Relaxed surfaces of Lu3Al5O12 (Ia-3d)

Miller indices refer to the conventional cell with roughly a = 12.0 Å. A slab's termination, or an adsorbate's site, needn't be the most stable one. Unless it was free, the lattice is the bulk crystal's, which may come from another functional.

A (100) slab with AlLu9O12 beyond the crystal's formula (Al76Lu54O192, net moment 6 μB), relaxed in r2SCAN:
322
Lattice="16.8257 0 0 0 16.8257 0 0 0 30.112" pbc="T T F"
Lu 11.382 12.139 8.413
O 13.229 12.906 8.852
Lu 14.62 6.22 9.091
Lu 6.408 6.312 9.113
Lu 14.564 14.513 9.22
Lu 6.235 14.731 9.264
O 16.417 5.004 9.365
O 12.972 7.677 9.409
O 7.966 13.42 9.411
O 4.533 16.03 9.424
O 7.641 4.569 9.457
O 4.968 8.031 9.494
O 16.141 12.945 9.502
O 13.403 16.408 9.456
O 10.907 13.648 9.83
O 15.967 9.844 10.05
O 7.384 1.458 10.071
O 13.652 2.714 10.066
O 2.756 5.156 10.05
O 9.886 7.414 10.059
O 11.941 10.971 10.105
O 5.165 11.167 10.066
O 1.445 15.826 10.074
O 10.122 0.63 10.304
O 0.612 1.742 10.345
O 3.598 2.457 10.299
O 10.915 3.597 10.309
Al 1.018 5.339 10.334
O 9.018 10.163 10.252
O 2.424 11.87 10.398
Al 13.68 1.002 10.501
Al 7.376 3.177 10.518
Al 11.591 7.379 10.482
Al 5.18 9.456 10.523
Al 15.872 11.554 10.528
Al 9.292 13.739 10.531
Al 3.149 15.785 10.508
Lu 9.506 5.237 10.632
O 1.122 7.197 10.574
Lu 13.697 9.405 10.612
Lu 11.528 15.827 10.646
Lu 5.228 1.082 10.665
Lu 15.786 3.168 10.651
Al 12.586 4.088 10.743
Lu 3.389 7.137 10.687
Al 8.511 8.473 10.716
Lu 7.323 11.533 10.65
Al 12.812 12.551 10.7
Lu 1.025 13.699 10.704
Al 0.085 0.067 10.797
Al 8.472 0.144 10.797
Al 4.126 4.095 10.768
Al 16.657 8.396 10.796
Al 4.073 12.48 10.8
O 14.19 5.067 10.905
O 5.102 5.735 10.898
O 7.523 6.879 10.892
O 15.149 7.512 10.929
O 5.696 13.517 10.882
O 15.937 15.256 10.874
O 6.862 15.913 10.863
O 13.47 14.217 11.055
O 11.675 5.784 11.234
O 6.813 9.412 11.239
O 14.233 11.541 11.226
O 3.205 14.133 11.168
O 15.279 0.963 11.254
O 5.763 3.23 11.252
O 9.354 15.31 11.275
O 0.675 4.247 11.726
O 11.953 8.644 11.715
O 3.852 9.126 11.716
O 9.061 12.476 11.742
O 3.506 0.147 11.78
O 12.452 0.694 11.763
Lu 2.103 2.111 11.841
Lu 10.533 2.126 11.847
O 8.586 3.513 11.776
Lu 10.488 10.56 11.823
O 0.165 11.89 11.868
Al 6.332 6.304 12.062
Al 14.685 6.267 12.089
Lu 2.088 10.644 12.117
Al 6.278 14.724 12.083
Al 14.76 14.787 12.107
O 11.937 12.419 12.323
O 9.119 8.643 12.42
O 0.279 9.048 12.406
O 0.716 0.195 12.486
O 8.606 0.734 12.481
O 12.438 3.506 12.461
O 3.487 4.012 12.46
O 3.986 11.921 12.514
O 5.723 0.974 12.928
O 15.323 3.27 12.932
O 9.403 5.729 12.912
O 3.172 6.896 12.934
O 14.183 9.385 12.895
O 6.872 11.646 12.922
O 11.622 15.328 12.911
O 1 14.132 12.978
O 6.739 5.055 13.216
O 16.039 5.995 13.19
O 13.443 6.738 13.226
O 5.832 7.583 13.171
O 15.164 13.478 13.227
O 7.553 14.311 13.197
O 5.004 15.128 13.208
O 14.327 16.042 13.235
Al 12.628 0.052 13.542
Al 8.416 4.183 13.541
Al 0.039 4.268 13.519
Lu 11.548 5.234 13.533
Al 12.615 8.439 13.496
Lu 7.359 9.478 13.541
Al 8.419 12.646 13.52
Al 11.568 13.674 13.514
Al 4.172 0.014 13.551
Al 7.343 1.066 13.627
Lu 15.799 1.101 13.582
Lu 5.235 3.14 13.588
Al 13.696 3.183 13.622
Al 3.141 5.255 13.624
Al 9.452 7.361 13.555
Al 4.187 8.442 13.572
Al 15.801 9.476 13.584
Al 5.27 11.578 13.643
Lu 13.67 11.555 13.569
Al 16.812 12.624 13.606
Lu 3.152 13.696 13.642
Al 1.052 15.774 13.644
Lu 9.502 15.83 13.584
Lu 1.108 7.412 13.782
O 11.822 10.131 13.847
O 9.217 10.952 13.842
O 10.951 0.832 13.935
O 3.399 1.687 13.922
O 0.84 2.588 13.866
O 10.1 3.412 13.923
O 2.522 9.245 14.008
O 1.694 11.801 13.982
O 11.11 7.432 14.139
O 13.646 1.539 14.214
O 7.377 2.714 14.21
O 1.506 5.282 14.248
O 5.219 9.918 14.195
O 15.809 11.109 14.214
O 9.925 13.642 14.154
O 2.702 15.805 14.229
O 12.797 13.292 14.72
O 13.324 4.446 14.795
O 4.406 4.916 14.783
O 8.214 7.725 14.755
O 16.153 8.278 14.809
O 4.901 12.824 14.815
O 16.62 16.132 14.803
O 7.707 16.628 14.791
Al 2.097 2.128 15.043
Al 10.51 10.533 14.953
Al 10.523 2.128 15.069
Lu 6.31 6.3 15.056
Lu 14.723 6.318 15.056
Lu 6.31 14.758 15.056
Lu 14.723 14.768 15.056
Al 2.109 10.533 15.159
O 16.121 4.446 15.317
O 8.213 4.916 15.329
O 13.292 8.278 15.303
O 7.718 12.824 15.297
O 12.825 16.132 15.309
O 4.912 16.628 15.321
O 4.405 7.725 15.357
O 16.648 13.292 15.392
O 15.799 1.539 15.898
O 5.242 2.714 15.902
O 11.113 5.282 15.864
O 7.4 9.918 15.917
O 13.636 11.109 15.898
O 9.917 15.805 15.883
O 1.509 7.432 15.973
O 2.694 13.642 15.958
O 10.097 9.245 16.104
O 10.925 11.801 16.13
O 1.668 0.832 16.177
O 9.221 1.687 16.19
O 11.78 2.588 16.246
O 2.519 3.412 16.189
Lu 11.511 7.412 16.33
O 0.798 10.131 16.265
O 3.402 10.952 16.27
Al 5.276 1.066 16.485
Lu 13.646 1.101 16.53
Lu 7.384 3.14 16.524
Al 15.749 3.183 16.49
Al 9.479 5.255 16.488
Al 8.432 8.442 16.54
Al 13.644 9.476 16.528
Al 7.35 11.578 16.469
Lu 15.775 11.555 16.543
Al 12.633 12.624 16.506
Lu 9.467 13.696 16.47
Lu 3.117 15.83 16.528
Al 11.567 15.774 16.468
Al 8.447 0.014 16.561
Al 16.817 0.052 16.57
Al 4.204 4.183 16.571
Al 12.58 4.268 16.593
Lu 1.072 5.234 16.579
Al 3.167 7.361 16.557
Al 0.004 8.439 16.616
Lu 5.26 9.478 16.571
Al 4.2 12.646 16.592
Al 1.051 13.674 16.598
O 5.881 5.055 16.896
O 13.406 5.995 16.922
O 16.003 6.738 16.886
O 6.787 7.583 16.941
O 14.281 13.478 16.885
O 5.066 14.311 16.915
O 7.615 15.128 16.904
O 15.118 16.042 16.877
O 11.619 14.132 17.134
O 6.896 0.974 17.184
O 14.122 3.27 17.18
O 3.216 5.729 17.2
O 9.447 6.896 17.178
O 15.262 9.385 17.217
O 5.747 11.646 17.19
O 0.997 15.328 17.201
O 11.904 0.195 17.626
O 4.013 0.734 17.631
O 8.633 11.921 17.598
O 0.181 3.506 17.651
O 9.132 4.012 17.652
O 3.5 8.643 17.692
O 12.34 9.048 17.706
O 0.682 12.419 17.789
Al 14.76 6.267 18.023
Lu 10.531 10.644 17.995
Al 6.341 14.724 18.029
Al 14.685 14.787 18.005
Al 6.287 6.304 18.05
O 12.455 11.89 18.244
O 9.114 0.147 18.332
O 0.167 0.694 18.349
Lu 2.086 2.126 18.265
Lu 10.516 2.111 18.271
O 4.033 3.513 18.336
Lu 2.131 10.56 18.289
O 11.944 4.247 18.386
O 0.667 8.644 18.397
O 8.767 9.126 18.396
O 3.558 12.476 18.37
O 3.266 15.31 18.837
O 14.166 0.963 18.858
O 6.856 3.23 18.86
O 0.945 5.784 18.878
O 5.807 9.412 18.873
O 15.212 11.541 18.886
O 9.415 14.133 18.944
O 15.975 14.217 19.057
O 15.255 5.067 19.207
O 7.518 5.735 19.214
O 5.096 6.879 19.22
O 14.296 7.512 19.183
O 6.923 13.517 19.23
O 13.508 15.256 19.238
O 5.757 15.913 19.249
Al 4.147 0.144 19.315
Al 12.534 0.067 19.315
Al 8.493 4.095 19.344
Al 12.788 8.396 19.316
Al 8.546 12.48 19.312
Lu 7.391 1.082 19.447
Al 0.034 4.088 19.369
Lu 9.23 7.137 19.425
Al 4.108 8.473 19.396
Al 16.634 12.551 19.412
Lu 11.595 13.699 19.408
Lu 13.659 3.168 19.461
Lu 3.113 5.237 19.48
O 11.498 7.197 19.538
Lu 15.748 9.405 19.5
Lu 5.296 11.533 19.462
Lu 1.092 15.827 19.466
Al 15.765 1.002 19.611
Al 5.243 3.177 19.594
Al 1.028 7.379 19.63
Al 7.44 9.456 19.589
Al 13.573 11.554 19.584
Al 3.328 13.739 19.581
Al 9.471 15.785 19.604
O 10.195 11.87 19.714
O 2.497 0.63 19.808
O 12.007 1.742 19.767
O 9.021 2.457 19.813
O 1.704 3.597 19.803
Al 11.601 5.339 19.778
O 3.601 10.163 19.86
O 5.235 1.458 20.041
O 15.793 2.714 20.046
O 0.679 10.971 20.007
O 7.455 11.167 20.046
O 11.174 15.826 20.038
O 9.863 5.156 20.062
O 2.733 7.414 20.053
O 13.478 9.844 20.062
O 1.712 13.648 20.282
O 7.652 8.031 20.618
O 13.304 12.945 20.61
O 4.978 4.569 20.655
O 13.028 5.004 20.747
O 16.473 7.677 20.703
O 4.653 13.42 20.701
O 8.086 16.03 20.688
O 16.042 16.408 20.656
Lu 6.384 14.731 20.848
Lu 14.881 14.513 20.892
Lu 14.825 6.22 21.021
Lu 6.211 6.312 20.999
O 16.216 12.906 21.26
Lu 1.237 12.139 21.699

A (100) slab with Al2Lu4 beyond the crystal's formula (Al82Lu52O192, net moment 6 μB), relaxed in r2SCAN:
326
Lattice="16.8257 0 0 0 16.8257 0 0 0 27.1376" pbc="T T F"
Al 6.31 6.31 7.378
Al 14.723 6.31 7.382
Al 6.31 14.723 7.401
Lu 10.483 2.119 7.64
Lu 2.136 10.5 7.64
Lu 2.097 2.079 7.688
Lu 10.523 10.541 7.688
O 9.183 0.374 8.008
O 0.366 0.809 7.962
O 3.831 3.409 7.988
O 11.824 3.838 7.988
O 0.795 8.782 7.988
O 8.788 9.211 7.988
O 12.253 11.81 7.962
O 3.436 12.246 8.008
O 14.078 1.011 8.595
O 6.921 3.199 8.601
O 1.021 5.679 8.595
O 11.599 6.94 8.595
O 5.699 9.421 8.601
O 15.367 11.608 8.595
O 9.443 14.105 8.606
O 3.176 15.34 8.606
O 15.138 5.031 8.699
O 7.607 5.912 8.704
O 5.012 6.707 8.704
O 14.307 7.588 8.699
O 6.734 13.441 8.712
O 5.885 16.004 8.712
O 16.223 14.337 8.814
O 13.222 15.108 8.814
Al 15.792 1.081 9.005
Al 5.217 3.115 9.037
Al 11.536 5.226 9.029
Al 1.083 7.394 9.029
Al 7.402 9.504 9.037
Al 13.653 11.538 9.005
Al 3.157 13.634 9.065
Al 9.462 15.811 9.065
Lu 7.424 1.1 9.184
Lu 13.577 3.088 9.172
Lu 3.124 5.196 9.166
Lu 9.496 7.423 9.166
Lu 15.868 9.532 9.172
Lu 5.196 11.519 9.184
Lu 11.605 13.695 9.153
Lu 1.014 15.75 9.153
Al 8.286 4.252 9.251
Al 16.764 4.339 9.266
Al 12.681 8.281 9.266
Al 4.333 8.367 9.251
Al 16.738 12.676 9.284
Al 8.37 12.765 9.276
Al 4.249 16.68 9.276
Al 12.707 16.769 9.284
O 2.676 0.898 9.388
O 11.741 1.584 9.422
O 9.262 2.641 9.442
O 1.545 3.327 9.396
O 11.075 9.292 9.396
O 3.357 9.978 9.442
O 0.879 11.035 9.422
O 9.943 11.721 9.388
O 15.796 2.76 9.642
O 13.649 9.86 9.642
O 5.226 1.447 9.667
O 9.866 5.228 9.67
O 2.753 7.392 9.67
O 7.393 11.173 9.667
O 1.552 13.575 9.79
O 11.068 15.87 9.79
O 4.896 4.36 10.292
O 12.776 4.91 10.291
O 16.67 7.709 10.291
O 7.724 8.259 10.292
O 13.312 12.739 10.276
O 4.412 13.314 10.31
Lu 14.723 14.723 10.322
O 8.208 16.131 10.31
O 16.133 16.706 10.276
Lu 6.31 6.31 10.53
Lu 14.723 6.31 10.53
Al 2.101 2.097 10.574
Al 10.508 2.105 10.585
Al 2.112 10.514 10.585
Al 10.519 10.522 10.574
Lu 6.31 14.723 10.568
O 7.688 4.44 10.964
O 16.598 4.922 10.971
O 12.847 7.697 10.971
O 4.931 8.179 10.964
O 16.107 12.816 10.976
O 8.185 13.337 10.983
O 4.434 16.108 10.983
O 13.338 16.629 10.976
O 2.678 5.183 11.436
O 9.941 7.436 11.436
O 11.092 13.583 11.434
O 1.527 15.862 11.434
O 7.417 1.527 11.455
O 13.605 2.693 11.451
O 15.84 9.926 11.451
O 5.202 11.093 11.455
O 10.089 0.844 11.728
O 0.815 1.712 11.705
O 3.383 2.505 11.706
O 10.922 3.399 11.71
O 1.697 9.22 11.71
O 9.236 10.114 11.706
O 11.805 10.907 11.705
O 2.53 11.775 11.728
Al 16.801 0.007 12.04
Al 12.644 12.613 12.04
Lu 5.278 1.035 12.117
Al 13.672 1.059 12.124
Al 7.357 3.158 12.119
Lu 15.758 3.157 12.096
Al 4.223 4.188 12.063
Al 12.605 4.23 12.063
Al 1.054 5.254 12.123
Lu 9.462 5.27 12.093
Lu 3.157 7.35 12.093
Al 11.565 7.365 12.123
Al 0.014 8.389 12.063
Al 8.397 8.432 12.063
Al 5.262 9.461 12.119
Lu 13.687 9.462 12.096
Lu 7.341 11.585 12.117
Al 15.773 11.56 12.124
Al 4.194 12.639 12.081
Lu 1.03 13.695 12.08
Al 9.475 13.672 12.128
Al 3.145 15.773 12.128
Lu 11.589 15.75 12.08
Al 8.425 16.806 12.081
O 14.293 5.03 12.433
O 5.025 5.878 12.43
O 7.594 6.742 12.43
O 15.152 7.589 12.433
O 13.423 14.291 12.398
O 16.022 15.154 12.398
O 5.886 13.44 12.473
O 6.733 16.005 12.473
O 15.321 1.035 12.722
O 5.712 3.186 12.724
O 11.594 5.722 12.725
O 1.025 6.897 12.725
O 6.908 9.433 12.724
O 14.124 11.584 12.722
O 3.179 14.127 12.717
O 9.44 15.319 12.717
O 3.51 0.205 13.303
O 12.415 0.705 13.293
O 8.611 3.527 13.291
O 0.694 4.004 13.299
O 11.925 8.616 13.299
O 4.008 9.093 13.291
O 0.204 11.915 13.293
O 9.11 12.414 13.303
Al 14.723 14.723 13.503
Lu 2.103 2.089 13.569
Lu 10.516 2.095 13.569
Al 6.31 6.31 13.566
Al 14.723 6.31 13.572
Lu 2.103 10.524 13.569
Lu 10.516 10.531 13.569
Al 6.31 14.723 13.634
O 0.697 0.205 13.835
O 8.617 0.705 13.844
O 12.421 3.527 13.846
O 3.512 4.004 13.839
O 9.107 8.616 13.839
O 0.198 9.093 13.846
O 4.002 11.915 13.844
O 11.922 12.414 13.835
O 5.711 1.035 14.415
O 15.32 3.186 14.414
O 9.438 5.722 14.413
O 3.181 6.897 14.413
O 14.125 9.433 14.414
O 6.909 11.584 14.415
O 1.027 14.127 14.42
O 11.592 15.319 14.42
O 6.74 5.03 14.705
O 16.007 5.878 14.708
O 13.438 6.742 14.708
O 5.88 7.589 14.705
O 15.146 13.44 14.665
O 7.609 14.291 14.74
O 5.01 15.154 14.74
O 14.299 16.005 14.665
Lu 15.754 1.035 15.021
Al 7.36 1.059 15.013
Lu 5.274 3.157 15.042
Al 13.675 3.158 15.018
Al 3.153 5.254 15.014
Lu 11.57 5.27 15.045
Lu 1.049 7.35 15.045
Al 9.467 7.365 15.014
Lu 7.345 9.462 15.042
Al 15.77 9.461 15.018
Al 5.259 11.56 15.013
Lu 13.691 11.585 15.021
Al 11.558 13.672 15.01
Al 1.062 15.773 15.01
Al 4.232 0.007 15.098
Al 8.427 4.23 15.074
Al 16.81 4.188 15.075
Al 4.192 8.389 15.074
Al 12.635 8.432 15.075
Al 0.012 12.639 15.056
Al 8.388 12.613 15.098
Lu 3.176 13.695 15.058
Lu 9.443 15.75 15.058
Al 12.607 16.806 15.056
O 10.943 0.844 15.409
O 3.392 1.712 15.433
O 0.823 2.505 15.432
O 10.11 3.399 15.428
O 2.509 9.22 15.428
O 11.796 10.114 15.432
O 9.228 10.907 15.433
O 1.676 11.775 15.409
O 13.615 1.527 15.682
O 7.428 2.693 15.687
O 1.528 5.183 15.701
O 11.091 7.436 15.701
O 5.192 9.926 15.687
O 15.83 11.093 15.682
O 9.94 13.583 15.704
O 2.679 15.862 15.704
O 13.344 4.44 16.173
O 4.434 4.922 16.166
O 8.186 7.697 16.166
O 16.101 8.179 16.173
O 4.926 12.816 16.162
O 12.847 13.337 16.154
O 16.598 16.108 16.154
O 7.694 16.629 16.162
Al 2.106 2.097 16.564
Al 10.524 2.105 16.552
Lu 6.31 6.31 16.607
Lu 14.723 6.31 16.607
Al 2.095 10.514 16.552
Al 10.513 10.522 16.564
Lu 14.723 14.723 16.57
O 16.136 4.36 16.845
O 8.257 4.91 16.846
O 4.363 7.709 16.846
O 13.309 8.259 16.845
O 16.62 13.314 16.828
Lu 6.31 14.723 16.815
O 12.825 16.131 16.828
O 7.72 12.739 16.861
O 4.899 16.706 16.861
O 2.655 13.575 17.348
O 9.964 15.87 17.348
O 15.806 1.447 17.47
O 5.236 2.76 17.496
O 11.166 5.228 17.468
O 1.453 7.392 17.468
O 7.383 9.86 17.496
O 13.639 11.173 17.47
O 1.531 0.898 17.749
O 9.292 1.584 17.715
O 11.77 2.641 17.696
O 2.662 3.327 17.742
O 9.957 9.292 17.742
O 0.849 9.978 17.696
O 3.328 11.035 17.715
O 11.089 11.721 17.749
Al 4.269 4.339 17.872
Al 12.746 4.252 17.886
Al 8.351 8.281 17.872
Al 16.699 8.367 17.886
Al 4.294 12.676 17.853
Al 12.662 12.765 17.861
Al 16.783 16.68 17.861
Al 8.326 16.769 17.853
Lu 13.609 1.1 17.954
Lu 7.455 3.088 17.965
Lu 1.083 5.196 17.972
Lu 11.536 7.423 17.972
Lu 5.164 9.532 17.965
Lu 15.837 11.519 17.954
Lu 9.427 13.695 17.985
Lu 3.192 15.75 17.985
Al 5.24 1.081 18.132
Al 15.815 3.115 18.1
Al 9.496 5.226 18.109
Al 3.123 7.394 18.109
Al 13.63 9.504 18.1
Al 7.379 11.538 18.132
Al 1.049 13.634 18.073
Al 11.57 15.811 18.073
O 4.809 14.337 18.323
O 7.81 15.108 18.323
O 5.894 5.031 18.439
O 13.425 5.912 18.434
O 16.02 6.707 18.434
O 6.725 7.588 18.439
O 14.298 13.441 18.426
O 15.147 16.004 18.426
O 6.955 1.011 18.542
O 14.111 3.199 18.536
O 3.186 5.679 18.542
O 9.434 6.94 18.542
O 15.334 9.421 18.536
O 5.665 11.608 18.542
O 11.589 14.105 18.532
O 1.03 15.34 18.532
O 11.849 0.374 19.13
O 0.376 3.409 19.15
O 12.244 9.211 19.15
O 0.77 12.246 19.13
O 3.84 0.809 19.175
O 9.208 3.838 19.15
O 3.411 8.782 19.15
O 8.779 11.81 19.175
Lu 2.11 2.079 19.45
Lu 10.509 10.541 19.45
Lu 10.549 2.119 19.497
Lu 2.07 10.5 19.497
Al 14.723 14.723 19.737
Al 6.31 6.31 19.756
Al 14.723 6.31 19.76
